Relaxed structures: In0.3125Al0.6875As0.4375Sb0.5625/Al0.625Ga0.375As0.125Sb0.875 on InAs(001)

Each layer is strained to the substrate's lattice, and an alloy is one quasirandom cell.

Bulk In0.3125Al0.6875As0.4375Sb0.5625, strained in its (001) plane (11 Al, 7 As, 5 In and 9 Sb atoms), relaxed in r2SCAN+rVV10:
32
Lattice="8.6069 0 0 0 8.6069 0 0 0 12.056" pbc="T T T"
Al 4.35 4.173 0.587
Al 4.437 0.143 0.702
Al 8.576 4.287 0.707
In 8.487 0.028 0.808
Sb 2.183 4.259 2.132
Sb 2.273 0.032 2.248
Sb 6.433 4.18 2.218
As 6.321 0.152 2.32
In 6.362 6.523 3.722
Al 6.429 2.096 3.867
In 2.256 6.41 3.889
In 2.13 2.183 3.992
As 4.436 2.241 5.326
As 8.436 2.138 5.386
As 4.377 6.35 5.412
Sb 8.549 6.467 5.458
Al 4.445 4.275 6.747
In 4.401 0.011 6.77
Al 8.454 4.17 6.848
Al 8.464 0.134 6.865
Sb 2.191 4.252 8.218
Sb 2.084 0.046 8.316
As 6.406 4.265 8.269
As 6.504 0.033 8.362
Al 6.447 6.434 9.583
Al 6.361 2.169 9.685
Al 2.164 6.438 9.758
Al 2.299 2.163 9.865
As 4.383 2.13 11.223
Sb 8.583 2.222 11.16
Sb 8.548 6.394 11.196
Sb 4.371 6.485 11.257

A superlattice of the two layers (30 Al, 15 As, 9 Ga, 9 In and 33 Sb atoms), relaxed in r2SCAN:
96
Lattice="8.6069 0 0 0 8.6069 0 0 0 36.3413" pbc="T T T"
In 8.507 0.027 0.726
Al 4.421 0.053 0.729
Al 4.314 4.269 0.692
Al 8.599 4.29 0.667
Sb 6.468 4.19 2.216
Sb 2.14 4.28 2.189
Sb 2.248 0.013 2.254
As 6.354 0.135 2.289
In 6.396 6.525 3.735
Al 6.437 2.088 3.851
In 2.228 6.423 3.94
In 2.125 2.169 3.998
As 4.442 2.235 5.32
As 8.431 2.131 5.396
As 4.387 6.353 5.411
Sb 8.54 6.471 5.515
Al 4.445 4.272 6.748
In 4.401 0.012 6.783
Al 8.459 0.143 6.894
Al 8.451 4.159 6.868
Sb 2.192 4.248 8.235
Sb 2.082 0.048 8.338
As 6.401 4.259 8.28
As 6.501 0.035 8.382
Al 6.447 6.432 9.593
Al 6.361 2.168 9.699
Al 2.158 6.436 9.78
Al 2.293 2.164 9.889
As 4.387 2.123 11.23
Sb 8.571 2.227 11.191
Sb 8.537 6.391 11.222
Sb 4.375 6.488 11.266
Al 4.358 4.169 12.632
Al 4.444 0.146 12.775
Al 8.554 4.29 12.802
In 8.465 0.028 12.896
Sb 2.202 4.253 14.164
Sb 2.274 0.035 14.298
Sb 6.396 4.177 14.315
As 6.305 0.153 14.431
In 6.308 6.513 15.837
In 2.3 6.397 15.911
Al 6.404 2.107 15.989
In 2.157 2.193 16.031
As 8.48 2.188 17.424
Sb 8.588 6.427 17.441
As 4.393 2.172 17.476
As 4.327 6.421 17.56
Ga 4.316 0.011 18.776
Al 8.583 0.115 18.768
Al 8.567 4.199 18.919
Ga 4.34 4.274 18.895
As 2.152 4.267 20.23
Sb 2.153 0.03 20.268
Sb 6.446 0.008 20.314
As 6.453 4.273 20.301
Al 2.173 2.272 21.722
Al 6.435 2.258 21.749
Ga 2.147 6.345 21.657
Al 6.456 6.329 21.703
Sb 0.017 6.417 23.241
Sb 4.283 6.417 23.236
Sb 0.008 2.18 23.268
Sb 4.296 2.183 23.306
Al 0.011 4.307 24.839
Al 0.011 8.595 24.791
Al 4.294 8.587 24.803
Al 4.294 4.319 24.851
Sb 2.151 4.306 26.391
Sb 6.459 4.313 26.37
Sb 2.15 8.603 26.385
Sb 6.461 8.59 26.367
Ga 2.153 2.166 27.926
Al 6.467 2.164 27.922
Ga 2.149 6.441 27.925
Ga 6.466 6.436 27.922
Sb 4.306 6.436 29.447
Sb 0.017 2.198 29.483
Sb 4.298 2.179 29.465
Sb 0.006 6.417 29.462
Al 0.007 8.599 30.936
Ga 4.303 8.602 30.929
Ga 4.293 4.317 31.049
Al 0.021 4.321 31.115
As 6.439 4.316 32.411
Sb 6.447 -0.001 32.453
As 2.182 4.335 32.474
Sb 2.168 8.591 32.465
Al 6.439 2.286 33.846
Al 2.183 2.264 33.872
Al 6.427 6.332 33.868
Ga 2.191 6.376 33.954
Sb 4.324 2.17 35.44
Sb 8.604 2.247 35.363
Sb 8.582 6.375 35.409
Sb 4.344 6.451 35.526
